Relaxed point defects in LiP3H2 (P21/c)

Each is one defect in a periodic cell, named by the atoms that it adds and removes. Nearby atoms may have rearranged, and its site needn't be the most stable one. Unless it was free, the lattice is the bulk crystal's, which may come from another functional.

One P vacancy (H24Li12P35, charge +1), loosely relaxed in r2SCAN:
71
Lattice="0 10.1943 0 7.8935 0 7.2733 9.0622 0 -7.3243" pbc="T T T"
H 9.256 0.357 -5.52
P 7.966 0.951 -5.459
H 7.259 5.442 -5.471
P 8.535 6.064 -5.54
Li 9.971 3.918 -5.3
H 9.045 8.212 -3.963
P 8.36 2.454 -3.942
P 6.291 3.14 -3.816
H 11.416 1.513 -3.562
P 8.408 7.015 -3.529
H 5.616 1.966 -3.378
P 11.907 2.842 -3.404
P 6.317 7.656 -3.4
P 12.073 7.768 -3.373
Li 10.375 6.514 -1.987
Li 14.301 0.982 -1.92
H 7.467 4.736 -1.914
Li 4.718 6.247 -1.882
P 6.713 9.183 -1.898
P 12.575 9.253 -1.866
Li 8.099 1.116 -1.829
Li 2.635 1.209 -1.802
P 6.193 4.118 -1.811
H 5.404 9.726 -1.793
H 11.33 9.934 -1.794
P 12.145 2.569 -1.165
H 12.146 3.95 -0.807
P 10.114 2.009 -0.467
P 6.651 2.622 -0.293
H 1.765 7.109 -0.293
H 7.385 7.087 -0.299
P 4.57 1.935 -0.169
P 15.96 1.919 -0.184
P 1.071 2.657 -0.24
H 13.097 7.16 -0.239
H 9.608 3.289 -0.135
P 6.711 8.264 0.134
H 15.252 3.077 0.242
P 15.986 7.577 0.231
P 10.345 7.669 0.239
P 1.102 8.285 0.156
P 12.433 8.352 0.16
H 3.925 3.118 0.284
P 4.643 7.551 0.29
H 11.463 0.564 1.503
P 10.177 1.152 1.63
H 5.771 0.353 1.708
P 10.731 6.133 1.727
Li 3.048 9.024 1.737
Li 14.406 9.016 1.742
Li 8.705 9.12 1.685
P 4.491 0.957 1.835
H 9.434 5.561 1.796
P 5.062 6.032 1.789
Li 6.524 3.94 1.893
H 3.763 5.471 1.901
Li 12.217 4.18 2.233
P 10.584 2.553 3.237
H 5.741 8.134 3.334
P 4.958 2.436 3.363
H 11.39 8.197 3.352
P 8.513 3.237 3.486
P 5.052 6.98 3.803
P 10.672 7.039 3.764
H 7.882 2.044 3.938
P 8.624 7.795 3.894
H 9.789 4.757 5.405
Li 7.039 6.292 5.372
P 9.084 9.263 5.432
P 8.503 4.166 5.521
H 7.805 9.874 5.53

One P vacancy (H24Li12P35, charge -3), loosely relaxed in r2SCAN:
71
Lattice="0 10.1943 0 7.8935 0 7.2733 9.0622 0 -7.3243" pbc="T T T"
H 9.111 10.172 -6.361
P 8.172 0.785 -5.652
P 8.896 6.048 -5.313
H 7.822 5.122 -5.229
H 10.5 0.354 -4.362
P 9.566 1.411 -4.093
P 6.449 3.024 -3.891
H 5.234 2.277 -3.782
Li 11.457 3.128 -3.791
H 9.079 8.277 -3.766
P 8.453 7.056 -3.39
P 6.349 7.716 -3.379
P 11.995 7.89 -3.353
Li 7.983 1.383 -2.148
P 6.126 4.038 -1.98
H 7.375 4.715 -1.952
H 13.127 4.745 -1.921
Li 4.763 6.214 -1.931
P 6.733 9.265 -1.895
P 12.5 9.421 -1.871
Li 13.772 1.592 -1.819
Li 10.483 6.479 -1.762
H 5.421 9.798 -1.777
H 11.222 10.042 -1.816
Li 2.47 1.311 -1.732
P 11.771 4.44 -1.628
H 1.798 7.071 -0.388
H 7.394 7.132 -0.359
H 12.919 7.217 -0.35
P 6.545 2.653 -0.33
P 0.964 2.884 -0.308
P 4.521 1.835 -0.199
P 10.203 1.969 -0.221
P 12.208 2.809 -0.194
P 15.894 2.132 -0.117
P 6.718 8.29 0.117
P 12.394 8.451 0.142
H 3.79 2.978 0.225
H 9.411 3.091 0.174
P 1.11 8.184 0.167
P 4.654 7.57 0.256
P 16.046 7.348 0.356
P 10.305 7.804 0.363
H 15.244 3.184 0.585
H 5.817 0.353 1.613
Li 14.466 8.978 1.691
Li 3.062 9.123 1.741
Li 8.603 9.17 1.748
H 11.353 0.457 1.754
P 10.069 1.062 1.803
H 9.571 5.551 1.819
P 5.048 6.104 1.821
P 10.818 6.227 1.781
P 4.543 0.975 1.865
Li 6.372 3.849 1.871
H 3.751 5.545 1.898
Li 12.299 3.914 2.042
P 4.758 2.558 3.244
P 10.448 2.559 3.331
H 5.647 8.283 3.304
P 8.352 3.199 3.392
H 11.315 8.283 3.48
H 7.694 2.024 3.84
P 4.981 7.132 3.809
P 10.62 7.093 3.831
P 8.552 7.824 3.928
H 9.52 4.875 5.173
P 8.28 4.211 5.369
Li 6.89 6.299 5.374
P 8.974 9.273 5.502
H 7.674 9.823 5.655

One P vacancy (H24Li12P35, charge -2, atomic moments summing to 0.5 μB), loosely relaxed in r2SCAN:
71
Lattice="0 10.1943 0 7.8935 0 7.2733 9.0622 0 -7.3243" pbc="T T T"
H 9.089 10.175 -6.343
P 8.147 0.777 -5.629
P 8.925 6.024 -5.288
H 7.851 5.098 -5.204
Li 11.252 3.239 -4.568
H 10.451 0.378 -4.279
P 9.543 1.472 -4.09
P 6.388 3.004 -3.867
H 5.212 2.21 -3.694
H 9.096 8.257 -3.739
P 8.48 7.031 -3.367
P 6.365 7.658 -3.377
P 12.032 7.907 -3.341
Li 7.889 1.418 -2.217
P 6.108 4.035 -1.952
P 11.853 4.092 -1.964
H 7.367 4.696 -1.95
P 6.713 9.283 -1.959
H 13.168 4.626 -1.93
Li 4.769 6.236 -1.874
Li 10.558 6.327 -1.881
H 5.378 9.759 -1.86
Li 13.728 1.662 -1.829
P 12.486 9.425 -1.835
Li 2.468 1.267 -1.71
H 11.191 10.002 -1.746
H 1.836 7.086 -0.388
H 7.382 7.191 -0.367
P 6.537 2.645 -0.304
H 13.116 7.272 -0.339
P 4.503 1.86 -0.185
P 10.101 1.974 -0.209
P 0.986 2.838 -0.232
P 12.093 2.865 -0.215
P 15.884 2.152 -0.07
P 6.731 8.373 0.087
H 3.796 3.035 0.195
H 9.298 3.071 0.214
P 1.124 8.184 0.167
P 12.438 8.419 0.157
P 10.387 7.63 0.308
P 4.666 7.666 0.271
P 16.078 7.317 0.376
H 15.269 3.215 0.646
H 11.359 0.484 1.716
Li 14.492 8.936 1.724
Li 8.684 9.079 1.696
H 5.73 0.445 1.78
P 10.056 1.041 1.804
P 5.069 6.185 1.809
P 10.86 6.153 1.847
Li 3.013 9.163 1.756
P 4.443 1.065 1.901
Li 6.395 3.922 1.873
H 9.594 5.511 1.882
H 3.766 5.639 1.896
Li 12.273 3.943 2.111
P 4.646 2.722 3.23
H 5.695 8.337 3.333
P 10.431 2.519 3.352
P 8.359 3.218 3.468
H 11.348 8.281 3.459
P 5.029 7.177 3.817
H 7.668 2.063 3.921
P 10.66 7.1 3.855
P 8.579 7.8 3.917
H 9.617 4.843 5.267
Li 6.952 6.304 5.381
P 8.355 4.218 5.458
P 8.962 9.262 5.495
H 7.652 9.792 5.635

One H vacancy (H23Li12P36, charge +1), loosely relaxed in r2SCAN:
71
Lattice="0 10.1943 0 7.8935 0 7.2733 9.0622 0 -7.3243" pbc="T T T"
P 8.445 6.099 -5.569
H 9.21 0.338 -5.507
Li 9.724 3.907 -5.491
H 7.146 5.528 -5.482
P 7.926 0.941 -5.441
H 9.036 8.227 -3.992
P 8.344 2.462 -3.941
P 6.262 3.136 -3.823
P 8.387 7.041 -3.548
H 5.605 1.95 -3.393
P 6.306 7.706 -3.39
P 12.038 7.703 -3.394
P 12.066 2.639 -3.079
Li 10.301 6.408 -1.963
Li 14.267 0.886 -1.92
H 7.418 4.727 -1.914
Li 4.716 6.265 -1.895
P 6.728 9.236 -1.902
P 12.521 9.189 -1.884
Li 8.146 1.147 -1.801
Li 2.659 1.169 -1.757
P 6.144 4.108 -1.813
P 11.916 4.415 -1.817
H 13.278 4.827 -1.773
H 5.435 9.816 -1.811
H 11.27 9.857 -1.813
P 12.221 2.484 -0.804
P 10.142 1.898 -0.3
P 1.024 2.605 -0.288
P 6.635 2.632 -0.278
H 1.734 7.102 -0.254
H 13.053 7.094 -0.256
H 7.379 7.153 -0.295
P 15.918 1.864 -0.194
P 4.561 1.935 -0.074
H 9.678 3.176 0.102
P 6.695 8.326 0.13
P 12.393 8.29 0.145
H 15.21 3.036 0.192
P 10.308 7.617 0.244
P 15.942 7.613 0.192
P 1.074 8.295 0.152
H 3.909 3.127 0.342
P 4.632 7.59 0.278
H 11.481 0.433 1.655
P 10.726 6.069 1.716
Li 14.347 9.022 1.724
Li 8.695 9.059 1.714
H 5.729 0.331 1.818
P 10.192 1.019 1.775
H 9.434 5.485 1.8
P 5.089 6.064 1.76
Li 3.018 9.037 1.757
P 4.483 0.999 1.941
Li 6.617 4.008 1.858
H 3.809 5.461 1.861
Li 12.212 4.013 1.992
P 10.617 2.509 3.294
H 5.693 8.183 3.344
H 11.364 8.153 3.319
P 5.009 2.477 3.462
P 8.535 3.194 3.453
P 10.677 6.983 3.749
P 5.048 6.993 3.783
H 7.893 1.993 3.857
P 8.621 7.726 3.889
H 9.726 4.726 5.398
Li 7.02 6.281 5.357
P 9.092 9.218 5.401
P 8.446 4.118 5.483
H 7.821 9.85 5.477

One interstitial P atom (H24Li12P37, charge +1), loosely relaxed in r2SCAN:
73
Lattice="0 10.1943 0 7.8935 0 7.2733 9.0622 0 -7.3243" pbc="T T T"
P 8.668 6.073 -5.608
Li 9.998 3.876 -5.49
H 9.224 0.49 -5.448
P 7.905 1.014 -5.377
H 7.371 5.546 -5.366
H 8.965 8.423 -4.137
P 6.175 3.271 -3.961
P 8.277 2.602 -3.939
P 11.926 3.2 -3.877
H 5.525 2.018 -3.783
P 8.835 7.109 -3.622
H 11.248 2.031 -3.43
P 12.074 7.766 -3.409
P 6.735 7.159 -2.955
H 8.278 4.989 -2.18
P 5.694 3.981 -1.921
P 11.869 4.163 -1.865
H 13.183 4.698 -1.941
Li 10.587 6.356 -1.913
P 12.454 9.279 -1.897
H 5.587 9.465 -1.868
Li 2.537 1.175 -1.836
Li 8.186 1.234 -1.782
Li 13.876 1.209 -1.8
H 11.157 9.852 -1.82
Li 4.097 5.966 -1.657
P 6.934 9.04 -1.722
P 7.155 5.536 -1.49
P 6.427 2.587 -0.416
P 12.252 2.642 -0.359
H 12.989 7.099 -0.363
H 1.774 7.202 -0.375
P 0.915 2.575 -0.337
P 15.809 1.873 -0.171
P 10.177 1.952 -0.215
P 4.444 1.697 -0.127
P 12.365 8.289 0.104
P 1.093 8.37 0.074
H 9.514 3.13 0.231
H 15.145 3.065 0.234
H 7.473 7.202 0.171
P 16.012 7.578 0.198
P 10.272 7.655 0.245
H 3.717 2.84 0.302
P 4.689 7.507 0.32
P 6.695 8.395 0.363
Li 14.398 9.107 1.445
H 11.479 0.465 1.696
P 10.673 6.082 1.695
Li 3.026 8.999 1.725
P 10.177 1.022 1.811
Li 6.535 3.88 1.802
Li 12.122 3.995 1.759
H 9.37 5.52 1.758
Li 8.77 9.12 1.806
H 5.768 0.3 1.854
P 4.478 0.882 1.942
P 5.153 6.038 1.875
H 3.857 5.465 1.986
P 4.93 2.479 3.337
P 10.578 2.552 3.299
H 5.744 8.25 3.331
P 8.475 3.17 3.409
H 11.335 8.151 3.359
P 10.614 6.983 3.735
H 7.859 1.952 3.812
P 5.083 7.092 3.828
P 8.555 7.704 3.869
P 8.981 9.271 5.31
P 8.334 4.084 5.44
H 9.612 4.704 5.366
Li 6.969 6.253 5.363
H 7.678 9.827 5.415

One interstitial P atom (H24Li12P37, charge +3), relaxed in r2SCAN:
73
Lattice="0 10.1943 0 7.8935 0 7.2733 9.0622 0 -7.3243" pbc="T T T"
P 8.356 6.002 -5.653
Li 9.883 3.999 -5.549
H 7.073 5.407 -5.539
H 9.058 0.31 -5.334
P 7.841 1.038 -5.256
H 9.041 8.071 -4.058
P 12.335 3.523 -3.916
P 8.495 2.569 -3.834
H 11.606 2.312 -3.747
P 8.36 6.902 -3.615
P 6.313 7.679 -3.453
P 6.44 3.243 -3.354
P 11.856 7.725 -3.44
H 5.859 2.033 -2.881
P 6.846 9.297 -2.106
H 5.623 10.017 -2.108
Li 8.684 0.886 -2.021
Li 10.34 6.164 -2.035
Li 4.743 6.373 -1.881
P 12.341 9.181 -1.904
Li 2.518 1 -1.819
P 12.021 4.157 -1.791
H 11.082 9.829 -1.789
H 13.243 4.863 -1.667
Li 13.938 0.973 -1.561
P 6.405 4.233 -1.333
H 7.75 4.688 -1.331
H 12.98 7.061 -0.352
H 7.186 7.274 -0.393
P 10.281 1.889 -0.304
P 0.936 2.518 -0.348
P 12.358 2.588 -0.323
H 1.608 7.052 -0.34
P 15.831 1.82 -0.063
P 4.604 1.853 0.004
P 6.639 8.536 -0.027
P 6.716 2.478 0.082
P 15.79 7.532 0.142
P 4.509 7.972 0.094
P 0.905 8.228 0.051
P 12.271 8.209 0.095
H 9.587 3.042 0.16
P 10.223 7.412 0.185
H 15.214 3.057 0.27
H 3.973 3.026 0.498
H 3.987 5.532 1.528
P 5.05 6.465 1.539
H 11.447 0.262 1.604
P 10.135 0.806 1.625
Li 8.669 8.928 1.59
P 10.747 5.938 1.7
Li 2.725 9.017 1.726
Li 14.249 8.999 1.672
H 5.766 0.143 1.798
H 9.525 5.204 1.776
P 4.503 0.784 1.923
Li 12.329 3.903 1.933
P 6.733 3.434 2.176
Li 7.372 5.971 2.188
P 10.439 2.329 3.159
P 5.173 2.34 3.345
H 11.29 8.027 3.306
H 5.549 8.305 3.433
P 8.363 2.575 3.535
P 10.617 6.848 3.732
P 4.87 7.072 3.662
P 8.549 7.57 3.778
H 7.786 1.347 3.938
H 9.475 4.461 5.055
Li 6.789 6.223 5.308
P 8.87 9.109 5.285
H 7.558 9.656 5.331
P 8.211 3.881 5.352

One interstitial P atom (H24Li12P37, charge -1), loosely relaxed in r2SCAN:
73
Lattice="0 10.1943 0 7.8935 0 7.2733 9.0622 0 -7.3243" pbc="T T T"
Li 9.976 4.35 -5.72
P 8.06 6.114 -5.613
H 9.14 0.41 -5.443
P 7.877 1.058 -5.4
H 9.081 8.158 -4.099
P 8.333 2.636 -3.979
P 11.931 3.295 -3.919
P 6.231 3.255 -3.823
H 11.208 2.126 -3.556
P 8.39 7.027 -3.574
H 5.618 2.057 -3.359
P 12.129 7.739 -3.346
P 6.395 7.853 -3.224
Li 10.391 6.333 -1.997
P 11.799 4.166 -1.871
H 13.064 4.807 -1.924
H 7.393 4.853 -1.912
Li 13.918 1.193 -1.786
Li 8.265 1.309 -1.81
P 6.127 4.219 -1.814
Li 4.716 6.37 -1.786
P 12.558 9.209 -1.799
Li 2.638 1.115 -1.717
P 6.98 9.307 -1.713
H 11.263 9.786 -1.703
H 5.701 9.905 -1.547
H 1.619 6.167 -0.989
P 12.291 2.665 -0.367
P 0.984 2.591 -0.321
P 6.637 2.719 -0.318
P 10.244 1.898 -0.217
P 15.88 1.868 -0.203
P 4.585 1.952 -0.172
H 13.102 7.051 -0.213
H 7.605 7.155 -0.175
H 15.21 3.071 0.155
P 12.441 8.236 0.21
H 9.561 3.033 0.301
H 3.889 3.116 0.257
P 2.042 6.43 0.333
P 4.844 7.642 0.346
P 10.353 7.565 0.252
P 15.761 7.778 0.255
P 6.967 8.338 0.286
P 0.957 8.289 0.395
H 11.57 0.354 1.654
Li 3.106 8.974 1.748
H 5.791 0.415 1.77
P 10.253 0.876 1.765
P 4.501 1.003 1.846
P 10.728 6.032 1.759
Li 14.286 9.126 1.85
Li 6.587 3.917 1.902
Li 12.155 3.895 1.857
H 4.068 5.503 1.904
H 9.412 5.506 1.867
H 14.558 5.894 1.868
P 5.333 6.145 1.851
Li 8.843 8.968 1.855
P 10.59 2.361 3.311
H 11.392 8.157 3.284
P 4.927 2.512 3.359
P 8.476 2.932 3.375
H 5.835 8.195 3.573
H 7.854 1.732 3.817
P 10.765 6.982 3.784
P 5.143 6.997 3.9
P 8.709 7.686 4.064
H 9.698 4.506 5.158
P 8.397 3.973 5.34
Li 7.109 6.256 5.524
P 9.164 9.141 5.626
H 7.913 9.814 5.589

One interstitial P atom (H24Li12P37, charge +2, atomic moments summing to 0.5 μB), loosely relaxed in r2SCAN:
73
Lattice="0 10.1943 0 7.8935 0 7.2733 9.0622 0 -7.3243" pbc="T T T"
P 8.402 6.01 -5.635
Li 9.937 3.968 -5.534
H 7.122 5.408 -5.524
H 9.059 0.331 -5.407
P 7.825 1.031 -5.335
H 9.033 8.123 -4.069
P 8.424 2.545 -3.872
P 12.018 3.276 -3.838
P 8.371 6.95 -3.614
H 11.264 2.116 -3.508
P 6.37 3.222 -3.431
P 6.312 7.693 -3.445
P 11.849 7.742 -3.44
H 5.773 2.03 -2.925
P 6.819 9.301 -2.067
H 5.58 9.994 -2.059
Li 10.314 6.202 -2.013
Li 8.548 1.012 -1.907
Li 4.781 6.319 -1.864
P 12.301 9.185 -1.877
Li 2.566 1.038 -1.77
P 11.866 4.145 -1.794
H 13.12 4.809 -1.833
H 11.028 9.803 -1.746
Li 13.853 1.007 -1.604
H 7.803 4.654 -1.494
P 6.462 4.195 -1.415
P 0.907 2.557 -0.42
H 12.948 7.021 -0.384
H 7.206 7.256 -0.402
P 12.331 2.623 -0.302
H 1.645 7.103 -0.305
P 10.277 1.887 -0.235
P 15.805 1.832 -0.136
P 4.666 1.89 0.012
P 6.815 2.502 0.046
P 6.621 8.496 -0.004
P 15.818 7.515 0.132
P 4.512 7.865 0.138
P 12.265 8.17 0.099
P 0.915 8.27 0.058
H 15.171 3.057 0.21
P 10.215 7.385 0.237
H 9.587 3.013 0.301
H 4.078 3.103 0.459
H 11.509 0.222 1.606
H 4.129 5.423 1.635
P 5.121 6.432 1.636
Li 8.677 8.955 1.623
P 10.203 0.775 1.676
P 10.788 5.913 1.739
Li 14.263 8.979 1.65
Li 2.8 9.075 1.721
H 9.59 5.133 1.802
H 5.73 0.21 1.905
Li 7.578 6.064 1.926
P 4.477 0.877 1.968
P 7.051 3.611 1.964
Li 12.314 3.849 1.967
P 10.526 2.278 3.22
H 11.31 7.998 3.341
P 8.42 2.647 3.386
P 4.942 2.325 3.513
H 5.535 8.339 3.465
P 4.872 7.103 3.719
H 7.805 1.439 3.8
P 10.622 6.826 3.761
P 8.561 7.573 3.803
H 9.488 4.493 5.028
P 8.21 3.91 5.249
Li 6.804 6.198 5.269
P 8.912 9.128 5.285
H 7.621 9.72 5.309

One interstitial H atom (H25Li12P36, charge +1), loosely relaxed in r2SCAN:
73
Lattice="0 10.1943 0 7.8935 0 7.2733 9.0622 0 -7.3243" pbc="T T T"
P 8.519 6.022 -5.555
H 9.238 0.379 -5.511
Li 9.968 3.908 -5.46
H 7.243 5.401 -5.497
P 7.949 0.969 -5.424
P 8.378 2.498 -3.932
P 11.927 3.247 -3.874
H 9.161 8.053 -3.852
P 6.293 3.169 -3.813
H 11.241 2.061 -3.49
P 8.409 6.894 -3.506
P 12.248 8.017 -3.479
H 5.648 1.969 -3.403
P 6.367 7.679 -3.385
H 11.556 6.921 -2.867
P 11.72 4.152 -1.859
H 7.418 4.738 -1.868
H 12.911 4.922 -1.912
Li 4.734 6.256 -1.903
P 6.837 9.222 -1.924
H 5.556 9.83 -1.85
Li 2.625 1.135 -1.769
Li 8.271 1.176 -1.773
P 6.154 4.092 -1.788
P 12.533 9.361 -1.759
Li 13.958 1.322 -1.736
H 11.209 9.874 -1.725
Li 9.795 5.831 -1.611
H 13.071 7.035 -0.467
P 1.038 2.579 -0.276
P 6.652 2.596 -0.284
P 12.278 2.71 -0.326
H 1.716 7.078 -0.349
H 7.417 7.138 -0.289
P 10.244 1.889 -0.179
P 15.909 1.921 -0.166
P 4.598 1.839 -0.139
P 12.414 8.165 0.093
P 1.065 8.256 0.111
P 6.753 8.331 0.117
H 3.896 3.014 0.248
P 10.328 7.503 0.224
P 15.952 7.56 0.249
H 9.52 3.03 0.268
H 15.28 3.113 0.292
P 4.688 7.606 0.275
Li 3.007 9.144 1.516
H 11.497 0.361 1.742
Li 8.743 9.028 1.7
Li 14.384 9.006 1.727
P 10.207 0.952 1.838
P 10.8 6.048 1.787
P 5.168 6.115 1.78
H 5.796 0.37 1.867
P 4.516 0.984 1.916
Li 6.586 3.917 1.894
Li 12.245 3.929 1.898
H 9.528 5.421 1.869
H 3.88 5.538 1.95
P 10.637 2.464 3.343
H 11.345 8.215 3.321
H 5.824 8.28 3.328
P 4.942 2.541 3.378
P 8.562 3.173 3.469
P 10.691 7.035 3.776
P 5.188 7.1 3.794
H 7.889 1.995 3.899
P 8.607 7.705 3.869
H 9.802 4.682 5.409
Li 7.115 6.246 5.429
P 9.015 9.222 5.377
P 8.509 4.1 5.496
H 7.728 9.815 5.466

One interstitial H atom (H25Li12P36, charge -1), loosely relaxed in r2SCAN:
73
Lattice="0 10.1943 0 7.8935 0 7.2733 9.0622 0 -7.3243" pbc="T T T"
H 9.205 0.486 -5.575
P 8.587 6.156 -5.622
P 7.921 1.087 -5.469
Li 10.089 4.03 -5.469
H 7.321 5.518 -5.537
P 8.377 2.585 -3.96
H 9.188 8.209 -3.971
P 11.956 3.008 -3.891
P 6.303 3.295 -3.813
P 8.491 7.03 -3.575
P 6.425 7.727 -3.453
H 11.251 1.876 -3.394
H 5.645 2.103 -3.4
P 12.078 7.8 -3.3
H 13.181 4.653 -2.029
P 11.887 4.077 -1.932
Li 10.469 6.284 -1.949
Li 8.189 1.118 -1.831
Li 2.57 1.253 -1.82
P 6.217 4.189 -1.765
H 7.52 4.752 -1.822
P 6.831 9.1 -1.78
P 12.529 9.27 -1.778
Li 13.94 1.168 -1.746
H 5.54 9.697 -1.743
H 11.248 9.875 -1.665
Li 4.983 6.515 -1.524
H 1.646 7.386 -0.544
P 10.221 1.918 -0.263
P 6.646 2.598 -0.331
P 1.003 2.72 -0.322
P 12.292 2.652 -0.332
P 4.564 1.898 -0.242
P 15.885 2.031 -0.218
H 7.827 7.199 -0.227
H 13.18 7.159 -0.222
P 0.983 8.516 0.006
H 9.526 3.094 0.135
P 6.669 7.967 0.087
H 15.23 3.215 0.22
P 15.923 7.69 0.192
P 12.466 8.308 0.215
H 3.914 3.061 0.256
P 10.415 7.565 0.278
P 3.695 6.772 0.634
H 2.505 6.124 1.143
Li 8.572 8.969 1.5
H 5.698 0.16 1.565
H 11.306 0.321 1.69
P 4.447 0.824 1.702
Li 14.4 9.109 1.743
P 10.057 0.994 1.754
Li 2.912 8.911 1.759
Li 6.529 3.818 1.885
Li 12.211 3.976 1.868
H 9.523 5.547 1.937
P 10.819 6.124 1.858
P 5.061 5.88 2.068
H 4.097 5.024 2.667
H 5.694 8.271 3.221
P 4.945 2.229 3.289
P 10.584 2.49 3.255
P 8.531 3.242 3.44
H 11.381 8.309 3.359
P 10.708 7.152 3.841
P 8.615 7.839 3.804
H 7.868 2.083 3.928
P 5.099 7.154 3.866
Li 7.068 6.424 5.34
P 8.905 9.43 5.252
H 7.606 10.004 5.262
P 8.484 4.23 5.439
H 9.776 4.815 5.363

Li in place of one P atom (H24Li13P35, charge +2), loosely relaxed in r2SCAN:
72
Lattice="0 10.1943 0 7.8935 0 7.2733 9.0622 0 -7.3243" pbc="T T T"
H 9.096 0.4 -5.452
P 8.446 6.08 -5.529
P 7.805 0.991 -5.38
Li 9.867 3.951 -5.406
H 7.128 5.565 -5.391
H 9.174 8.183 -4.026
P 11.872 3.257 -3.873
P 8.253 2.449 -3.783
P 6.096 2.988 -3.626
H 11.297 2.017 -3.468
P 8.503 7.031 -3.514
P 12.056 7.881 -3.427
H 5.543 1.699 -3.34
P 6.463 7.821 -3.31
Li 9.351 0.33 -2.227
H 13.067 4.742 -1.899
Li 4.814 6.408 -1.909
Li 10.448 6.359 -1.941
Li 2.41 1.136 -1.848
Li 13.961 1.253 -1.806
P 11.776 4.153 -1.825
P 7.059 9.219 -1.762
P 12.606 9.26 -1.835
Li 7.101 1.576 -1.716
H 5.872 10.022 -1.681
H 11.374 9.964 -1.7
P 5.738 3.871 -1.56
H 7.023 3.649 -0.971
P 4.467 2.28 -0.522
P 12.238 2.622 -0.349
H 13.058 7.079 -0.291
P 10.214 1.775 -0.219
P 0.942 2.579 -0.22
H 1.745 7.16 -0.177
P 15.795 1.99 -0.094
H 3.491 3.221 -0.115
H 7.435 7.123 -0.135
H 9.416 2.914 0.091
P 4.699 7.758 0.239
P 12.423 8.273 0.153
P 1.053 8.35 0.185
P 10.332 7.624 0.252
P 15.939 7.622 0.265
P 6.812 8.343 0.252
H 15.197 3.196 0.37
H 6.009 0.885 1.428
P 4.7 1.417 1.556
H 3.724 5.613 1.739
P 10.742 6.068 1.722
P 5.021 6.181 1.69
Li 14.307 9.035 1.732
Li 3.135 9.25 1.664
H 11.427 0.342 1.786
P 10.136 0.933 1.849
Li 12.129 3.922 1.838
H 9.446 5.491 1.797
Li 8.76 8.978 1.844
Li 6.58 4.396 2.437
P 10.567 2.491 3.302
P 4.92 2.679 3.278
H 5.789 8.158 3.359
H 11.306 8.174 3.356
P 8.496 3.162 3.514
P 5.01 7.032 3.749
P 10.689 6.959 3.77
H 7.842 1.972 3.935
P 8.597 7.6 3.938
P 8.971 9.175 5.386
P 8.425 4.1 5.546
H 9.71 4.7 5.468
Li 6.956 6.258 5.455
H 7.665 9.73 5.455

Li in place of one P atom (H24Li13P35, charge -2), loosely relaxed in r2SCAN:
72
Lattice="0 10.1943 0 7.8935 0 7.2733 9.0622 0 -7.3243" pbc="T T T"
H 8.997 10.169 -6.337
P 8.086 0.835 -5.655
Li 10.923 3.465 -5.376
P 8.931 5.902 -5.315
H 7.815 5.028 -5.224
H 10.625 0.765 -4.693
P 9.561 1.616 -4.246
P 6.434 3.009 -3.76
H 9.213 8.113 -3.778
H 5.269 2.215 -3.53
P 8.563 6.916 -3.373
P 6.471 7.619 -3.369
P 12.054 7.906 -3.344
Li 11.33 2.844 -2.575
H 13.153 4.408 -2.259
Li 8.052 1.463 -2.166
P 6.874 9.241 -1.959
Li 13.8 1.67 -1.917
Li 4.86 6.217 -1.873
H 5.567 9.794 -1.918
Li 2.473 1.163 -1.812
P 6.225 4.026 -1.822
H 7.523 4.608 -1.795
Li 10.618 6.361 -1.802
P 12.519 9.434 -1.847
H 11.223 10.012 -1.78
P 12.332 4.728 -1.13
P 0.974 2.734 -0.36
H 1.874 7.018 -0.362
P 4.497 1.808 -0.27
H 7.428 7.176 -0.294
H 13.024 7.239 -0.329
P 15.846 2.133 -0.171
P 10.14 2.229 -0.243
P 6.558 2.553 -0.225
P 12.277 2.788 -0.126
H 3.796 3.025 -0.025
P 6.772 8.376 0.101
P 4.697 7.685 0.238
P 1.149 8.115 0.18
P 12.451 8.457 0.166
H 9.511 3.374 0.312
P 10.38 7.726 0.345
P 16.107 7.249 0.386
H 15.287 3.252 0.499
H 11.241 0.522 1.596
P 9.937 1.079 1.669
Li 14.517 8.883 1.715
Li 3 9.088 1.734
Li 8.666 9.074 1.733
P 4.219 1.082 1.83
H 9.607 5.523 1.822
P 5.072 6.202 1.79
P 10.872 6.168 1.798
H 5.551 0.571 1.885
Li 6.165 3.808 1.944
H 3.748 5.711 1.891
Li 12.337 3.884 2.127
P 4.171 2.776 3.132
P 10.339 2.477 3.285
H 5.714 8.363 3.322
P 8.279 3.213 3.432
H 11.366 8.231 3.49
P 10.686 7.032 3.844
P 5.056 7.196 3.803
P 8.599 7.719 3.923
H 7.581 2.088 3.956
H 9.641 4.797 5.217
P 8.365 4.206 5.411
Li 6.841 6.219 5.414
P 8.972 9.173 5.497
H 7.658 9.69 5.648
